Relaxed structures: Pt2Ge on Cd2SeTe(001)

The contact is strained to fit the semiconductor's face, in one or more orientations, and the learned potential PET-MAD chose the terminations. DFT then relaxed each cell, with the semiconductor's middle held.

A periodic cell with two interfaces (Cd35Ge30Pt52Se16Te20), relaxed in r2SCAN:
153
Lattice="-4.5002 4.5008 0 -9.0005 -9.0015 0 0.2345 -4.0417 45.3408" pbc="T T T"
Cd -6.75 -6.751 0
Cd -6.75 -2.25 0
Cd -2.25 -2.25 0
Cd -2.25 2.25 0
Te -9 -6.751 1.693
Te -9.001 -2.25 1.693
Te -4.5 -2.25 1.693
Te -4.5 2.25 1.693
Cd -9 -9.002 3.384
Cd -9.001 -4.501 3.384
Cd -4.5 -4.501 3.384
Cd -4.5 0 3.384
Se -11.251 -4.501 4.854
Se -6.75 -4.501 4.854
Se -6.75 0 4.854
Se -2.25 0 4.854
Cd -11.251 -6.751 6.324
Cd -6.75 -6.751 6.324
Cd -6.75 -2.25 6.324
Cd -2.25 -2.25 6.324
Te -9 -6.754 8.018
Te -8.993 -2.265 8.036
Te -4.506 -2.252 8.022
Te -4.504 2.235 8.017
Cd -9.045 -9.012 9.7
Cd -8.993 -4.524 9.737
Cd -4.464 -4.505 9.71
Cd -4.521 -0.009 9.725
Se -11.281 -4.489 11.141
Se -6.711 -4.491 11.191
Se -2.28 0 11.189
Se -6.75 0.116 11.235
Cd -11.406 -6.678 12.622
Cd -6.667 -2.17 12.572
Cd -6.766 -6.708 12.661
Cd -2.211 -2.138 12.804
Te -9.101 -7.47 14.057
Te -8.938 -2.75 14.242
Te -4.542 -2.111 14.431
Te -4.46 2.091 14.601
Cd -4.613 -4.653 15.616
Pt -6.802 -6.471 15.733
Pt -4.761 -0.039 16.247
Ge -8.152 -4.599 16.316
Ge -8.075 -9.28 16.453
Pt -9.495 -7.199 16.67
Ge -2.69 0.747 17.329
Pt -10.382 -4.298 17.36
Ge -1.811 -3.059 17.535
Ge -5.592 -6.33 17.874
Ge -5.957 -1.575 17.917
Pt -0.903 -0.832 17.979
Pt -3.497 -4.736 18.109
Pt -7.931 -3.08 18.204
Pt -3.58 -1.366 18.599
Pt -11.938 -6.28 18.787
Pt -8.089 -7.914 19.067
Ge -9.466 -5.786 19.097
Pt -5.328 -3.333 19.503
Pt -7.058 -5.422 19.577
Pt -1.428 -2.698 20.02
Ge -3.673 0.724 20.054
Ge -9.278 -9.549 20.472
Pt -4.468 -6.082 20.55
Pt -10.354 -7.292 20.893
Pt -6.137 -0.958 20.875
Ge -3.416 -3.747 21.02
Ge -6.659 -7.489 21.101
Ge -7.244 -3.217 21.149
Pt -9.316 -4.579 21.339
Pt -3.469 -1.192 21.523
Pt -11.932 -5.352 22.071
Pt -6.657 -5.377 22.509
Pt -4.659 1.151 22.474
Pt -5.193 -3.072 22.598
Pt -10.065 -9.656 22.853
Pt -8.525 -7.328 22.913
Ge -11.341 -7.51 23.297
Pt -2.558 -4.521 23.322
Pt -5.921 -7.816 23.8
Ge -4.756 -5.469 24.032
Ge -8.67 -5.096 24.009
Pt -7.635 -2.807 24.143
Pt -3.366 -0.556 24.34
Ge -1.702 -2.49 24.444
Ge -5.575 -1.594 24.601
Ge -8.521 -9.136 24.784
Pt -10.882 -5.832 24.984
Pt -4.039 -3.301 25.371
Pt -8.197 -6.915 25.811
Pt -6.378 -4.721 25.758
Pt -13.185 -6.982 25.953
Pt -10.6 -8.224 26.383
Pt -8.984 -4.148 26.447
Pt -5.884 -0.045 26.455
Pt -3.785 -5.854 26.599
Pt -2.261 -1.897 26.989
Ge -6.071 -6.796 27.054
Pt -7.038 -9.104 27.46
Ge -3.714 0.004 27.597
Ge -9.31 -9.828 27.829
Ge -9.662 -6.245 27.781
Ge -7.119 -3.174 27.76
Pt -4.85 -2.264 27.96
Ge -3.091 -4.01 28.15
Pt -5.544 -4.872 28.832
Pt -11.824 -7.062 28.855
Pt -7.58 -6.838 29.083
Pt -4.87 -7.539 29.237
Pt -4.438 -0.149 29.987
Pt -8.45 -9.282 30.097
Pt -9.817 -5.554 30.314
Pt -6.695 -2.693 30.346
Pt -2.571 -4.323 30.521
Ge -4.249 -2.51 30.606
Ge -10.427 -8.048 30.722
Pt -1.926 -1.522 30.68
Ge -7.458 -4.996 30.795
Ge -4.432 -5.865 30.965
Ge -8.692 -11.54 31.137
Ge -6.554 -8.056 31.126
Pt -11.244 -6.809 32.634
Pt -6.274 -6.133 32.614
Cd -6.509 -2.004 32.938
Cd -11.009 -9.587 33.241
Te -8.757 -6.321 34.015
Te -8.599 -10.669 34.478
Te -4.375 -6.32 34.522
Te -4.254 -1.714 34.565
Cd -8.803 -4.251 35.98
Cd -8.645 -8.306 36.054
Cd -4.276 -4.042 36.175
Cd -4.285 0.599 36.187
Se -10.946 -8.521 37.526
Se -6.576 -4.053 37.536
Se -6.466 -8.539 37.571
Se -2.03 -4.031 37.601
Cd -11.016 -6.292 39.017
Cd -6.516 -6.292 39.017
Cd -6.516 -1.791 39.017
Cd -2.016 -1.791 39.017
Te -8.766 -10.793 40.709
Te -8.766 -6.292 40.709
Te -4.266 -6.292 40.709
Te -4.266 -1.791 40.709
Cd -8.766 -8.543 42.401
Cd -8.766 -4.042 42.401
Cd -4.266 -4.042 42.401
Cd -4.266 0.459 42.401
Se -11.016 -8.543 43.871
Se -6.516 -8.543 43.871
Se -6.516 -4.042 43.871
Se -2.016 -4.042 43.871

A periodic cell with two interfaces (Cd47Ge32Pt64Se20Te20), relaxed in r2SCAN:
183
Lattice="-9.0005 4.5008 0 -4.5002 -9.0015 0 -1.7177 -3.5251 42.7515" pbc="T T T"
Cd -6.75 -6.751 0
Cd -11.251 -2.25 0
Cd -6.75 -2.25 0
Cd -2.25 -2.25 0
Cd -6.75 2.25 0
Te -9 -6.751 1.693
Te -4.5 -6.751 1.693
Te -9.001 -2.25 1.693
Te -4.5 -2.25 1.693
Te -9.001 2.25 1.693
Cd -4.5 -9.002 3.385
Cd -9.001 -4.501 3.385
Cd -4.5 -4.501 3.385
Cd -9.001 0 3.385
Cd -4.5 0 3.385
Se -11.251 -4.501 4.854
Se -6.75 -4.501 4.854
Se -2.25 -4.501 4.854
Se -6.75 0 4.854
Se -2.25 0 4.854
Cd -6.75 -6.751 6.324
Cd -11.251 -2.25 6.324
Cd -6.75 -2.25 6.324
Cd -2.25 -2.25 6.324
Cd -6.75 2.25 6.324
Te -4.495 -6.811 7.998
Te -9.015 -6.688 7.972
Te -4.49 -2.277 8.033
Te -8.991 -2.197 8.021
Te -9.007 2.284 8.043
Cd -4.571 0.034 9.614
Cd -4.502 -4.57 9.688
Cd -8.984 -4.459 9.696
Cd -13.37 -4.509 9.796
Cd -8.942 0.064 9.752
Se -6.78 -8.538 10.969
Se -11.236 -0.473 11.087
Se -6.735 -4.372 11.163
Se -6.7 0.16 11.231
Se -11.149 -4.601 11.296
Cd -7.342 -2.086 12.467
Cd -7.136 -6.476 12.792
Cd -10.563 -6.681 12.916
Cd -10.865 -2.558 13.038
Cd -3.12 -0.652 13.124
Cd -2.739 -3.705 13.258
Pt -8.707 -7.583 14.796
Pt -8.721 -2.351 14.779
Ge -5.124 -6.314 14.996
Ge -6.242 -2.851 15.036
Pt -7.569 -5.026 15.139
Pt -6.104 -8.678 15.218
Ge -12.873 -5.262 15.202
Pt -10.477 -4.565 15.21
Pt -3.862 -2.121 15.175
Ge -8.502 -0.028 15.179
Pt -10.036 1.87 15.153
Pt -11.702 -1.106 15.278
Pt -6.93 1.769 15.429
Pt -5.909 -0.704 16.423
Pt -4.878 -4.351 16.645
Pt -12.625 -3.292 16.718
Ge -9.24 -6 16.794
Ge -10.177 -2.585 16.802
Ge -3.531 -0.024 16.768
Ge -2.513 -3.549 16.861
Pt -6.42 -6.684 17.186
Pt -7.441 -3.236 17.249
Pt -5.065 -10.03 17.54
Pt -8.169 0.372 17.654
Pt -2.886 -5.602 18.317
Pt -4.093 -2.06 18.287
Pt -9.945 -7.73 18.465
Pt -10.74 -4.44 18.484
Ge -6.714 -1.361 18.709
Ge -4.836 -7.809 18.824
Ge -12.244 -6.481 18.751
Ge -5.892 -4.699 18.805
Pt -8.209 -5.476 19.025
Pt -9.23 -1.925 18.968
Pt -10.462 1.312 18.994
Pt -7.198 -8.67 19.057
Pt -4.235 -4.032 20.467
Ge -2.898 -1.722 20.512
Ge -10.83 -0.68 20.536
Pt -8.14 0.313 20.55
Pt -13.862 -5.417 20.55
Ge -9.577 -3.911 20.61
Pt -7.092 -3.161 20.574
Pt -12.158 -2.968 20.566
Ge -8.683 -7.414 20.67
Pt -5.912 -6.462 20.723
Pt -5.45 -0.747 20.682
Pt -10.983 -6.287 20.8
Pt -7.079 -8.677 22.143
Pt -8.201 -5.414 22.147
Pt -9.21 -1.858 22.125
Pt -10.381 1.316 22.075
Ge -4.624 -8.114 22.394
Ge -5.723 -4.351 22.379
Ge -12.603 -6.92 22.469
Ge -6.902 -1.033 22.622
Pt -3.034 -5.454 22.725
Pt -10.786 -4.295 22.776
Pt -3.941 -2.07 22.75
Pt -9.747 -7.883 22.97
Pt -6.079 -6.444 23.687
Pt -5.359 -10.007 23.943
Pt -7.445 -3.251 23.862
Ge -10.399 -2.23 24.219
Pt -8.602 0.088 24.168
Ge -9.349 -5.786 24.264
Ge -2.393 -3.391 24.287
Ge -8.003 -9.135 24.423
Pt -12.651 -3.184 24.605
Pt -11.706 -6.546 24.67
Pt -4.775 -3.94 24.66
Pt -5.714 -1.101 24.829
Pt -6.384 -8.237 26.003
Ge -4.973 -6.022 26.004
Pt -7.655 -5.626 25.967
Pt -8.871 -2.015 26.02
Pt -11.598 -0.763 26.05
Pt -10.477 -4.44 26.08
Pt -9.968 1.724 26.116
Ge -13.229 -5.083 26.228
Ge -6.616 -3.314 26.234
Ge -7.261 0.322 26.267
Pt -3.323 -1.378 27.135
Pt -11.846 -6.572 27.602
Pt -12.504 -3.111 27.66
Ge -9.396 -5.946 27.775
Pt -4.667 -3.724 27.874
Pt -6.582 -1.54 27.869
Pt -9.603 -8.334 27.972
Ge -10.225 -2.426 28.049
Ge -2.265 -3.561 28.067
Pt -9.045 -0.087 28.113
Pt -5.958 -6.208 28.198
Pt -8.189 -3.894 28.209
Ge -7.233 -8.312 28.348
Cd -12.969 -4.951 29.626
Cd -3.827 -5.698 29.819
Cd -4.384 -1.734 29.76
Cd -11.676 -8.067 29.894
Cd -8.326 -2.001 30.179
Pt -6.162 -7.849 30.445
Cd -8.002 -5.455 30.39
Te -6.313 -10.41 31.363
Te -10.658 -5.796 31.692
Te -10.672 -1.297 31.742
Te -6.181 -1.254 31.938
Te -5.787 -5.632 32.103
Cd -6.278 -8.206 33.302
Cd -10.894 -3.52 33.443
Cd -10.65 1.007 33.394
Cd -10.681 -7.884 33.584
Cd -6.259 -3.404 33.815
Se -4.083 -8.07 34.943
Se -8.405 -8.033 34.948
Se -12.97 -8.016 34.954
Se -8.607 -3.525 34.976
Se -3.863 -3.503 34.978
Cd -8.468 -10.276 36.427
Cd -12.968 -5.775 36.427
Cd -8.468 -5.775 36.427
Cd -3.968 -5.775 36.427
Cd -8.468 -1.275 36.427
Te -6.218 -10.276 38.12
Te -10.718 -5.775 38.12
Te -6.218 -5.775 38.12
Te -10.718 -1.275 38.12
Te -6.218 -1.275 38.12
Cd -10.718 -8.026 39.812
Cd -6.218 -8.026 39.812
Cd -10.718 -3.525 39.812
Cd -6.218 -3.525 39.812
Cd -10.718 0.976 39.812
Se -12.968 -8.026 41.281
Se -8.468 -8.026 41.281
Se -12.968 -3.525 41.281
Se -8.468 -3.525 41.281
Se -3.968 -3.525 41.281

A periodic cell with two interfaces (Cd36Ge24Pt43Se16Te20), relaxed in r2SCAN:
139
Lattice="4.5002 4.5008 0 -9.0005 9.0015 0 -4.5661 2.7403 42.3771" pbc="T T T"
Cd -2.25 2.25 0
Cd 2.25 2.25 0
Cd -6.75 6.751 0
Cd -2.25 6.751 0
Te 0 2.25 1.693
Te -4.5 6.751 1.693
Te 0 6.751 1.693
Te -4.5 11.252 1.693
Cd -4.5 4.501 3.385
Cd 0 4.501 3.385
Cd -9 9.002 3.385
Cd -4.5 9.002 3.385
Se -2.25 4.501 4.854
Se 2.25 4.501 4.854
Se -6.75 9.002 4.854
Se -2.25 9.002 4.854
Cd -2.25 2.25 6.324
Cd -6.75 6.751 6.324
Cd -2.25 6.751 6.324
Cd -6.75 11.252 6.324
Te 0.011 2.198 8.022
Te -4.505 6.801 8.025
Te -0.01 6.786 7.99
Te -4.498 11.24 8.031
Cd -0.066 4.504 9.619
Cd -4.515 4.531 9.682
Cd -8.882 8.956 9.766
Cd -4.566 9.028 9.777
Se 2.23 4.594 11.002
Se -2.274 4.53 11.129
Se -2.255 9.055 11.18
Se -6.717 8.918 11.372
Cd -6.855 11.409 12.453
Cd -2.337 2.262 12.581
Cd -2.305 6.809 12.568
Cd -6.584 6.57 12.944
Te -4.628 11.454 14.209
Te -0.067 6.616 14.271
Te -9.084 11.33 14.297
Te -4.202 6.272 14.606
Pt -3.19 3.986 15.517
Cd -6.396 9.526 15.55
Pt -0.399 4.521 15.827
Pt -9.129 9.068 15.833
Pt -4.313 8.034 16.518
Ge 1.699 4.777 17.023
Pt -1.519 2.342 17.166
Pt 0.009 6.897 17.44
Ge -2.137 7.931 17.699
Ge -4.669 11.905 17.693
Ge -2.665 4.431 17.816
Ge -8.382 10.287 17.841
Ge -5.908 6.968 17.969
Pt -6.009 9.451 18.312
Pt -3.271 10.008 18.463
Pt -6.898 12.016 18.699
Pt -0.249 4.398 18.754
Pt -4.858 4.9 18.785
Pt -2.098 6.228 19.474
Pt -8.571 8.757 19.727
Pt -6.593 14.543 19.681
Pt -4.37 7.628 19.86
Ge -9.519 11.774 20.52
Ge 0.12 5.977 20.714
Pt -5.007 10.833 20.703
Ge -6.416 8.662 20.86
Pt -2.811 3.358 21.071
Ge -3.111 9.468 21.145
Ge -3.92 5.604 21.221
Pt -1.068 8.208 21.425
Pt -7.581 10.788 21.548
Ge -6.171 12.994 21.542
Pt -6.06 6.578 22.162
Pt -1.779 5.6 22.515
Pt -8.488 13.196 22.488
Pt -8.449 8.106 22.633
Pt -10.005 10.661 22.84
Pt -3.458 7.753 22.981
Pt -5.79 9.234 23.307
Pt 0.891 6.645 23.532
Pt -4.242 4.906 23.84
Pt -6.52 11.945 24.084
Ge -2.02 3.873 24.255
Ge -1.315 7.467 24.303
Ge -8.105 10.022 24.283
Ge -4.381 10.912 24.386
Ge -5.264 7.131 24.643
Pt -2.369 9.693 24.713
Ge -7.464 13.959 25.145
Pt -9.157 11.867 25.416
Pt -7.357 8.08 25.482
Pt -0.8 5.545 25.825
Pt -3.275 6.677 25.977
Pt -9.848 9.144 26.344
Ge -3.278 9.031 26.909
Pt -5.815 6.343 27.192
Pt -1.055 7.985 27.193
Pt -5.652 9.148 27.485
Pt -7.905 13.118 27.59
Ge -9.778 11.357 27.757
Ge -5.924 11.566 27.765
Ge -3.757 5.12 27.857
Ge -7.975 8.357 27.888
Pt -3.087 2.723 28.262
Ge -0.643 5.774 28.269
Pt -3.692 10.616 28.809
Pt -7.83 10.546 29.021
Pt -2.391 5.289 29.823
Cd -5.902 7.224 29.82
Cd -2.203 8.058 29.829
Cd -7.086 14.11 30.038
Te -4.538 9.368 31.197
Te -9.046 9.576 31.238
Te -4.547 4.947 31.406
Te -9.399 13.982 31.67
Cd -4.554 11.736 32.927
Cd -4.547 7.201 33.171
Cd -0.033 7.246 33.231
Cd -9.051 11.639 33.154
Se -6.859 7.243 34.527
Se -6.74 11.734 34.531
Se -2.333 7.261 34.635
Se -11.293 11.727 34.646
Cd -2.316 4.991 36.053
Cd -6.816 9.491 36.053
Cd -2.316 9.491 36.053
Cd -6.816 13.992 36.053
Te -4.566 4.991 37.746
Te -9.066 9.491 37.746
Te -4.566 9.491 37.746
Te -9.066 13.992 37.746
Cd -4.566 7.241 39.437
Cd -0.066 7.241 39.437
Cd -9.066 11.742 39.437
Cd -4.566 11.742 39.437
Se -6.816 7.241 40.907
Se -2.316 7.241 40.907
Se -11.316 11.742 40.907
Se -6.816 11.742 40.907
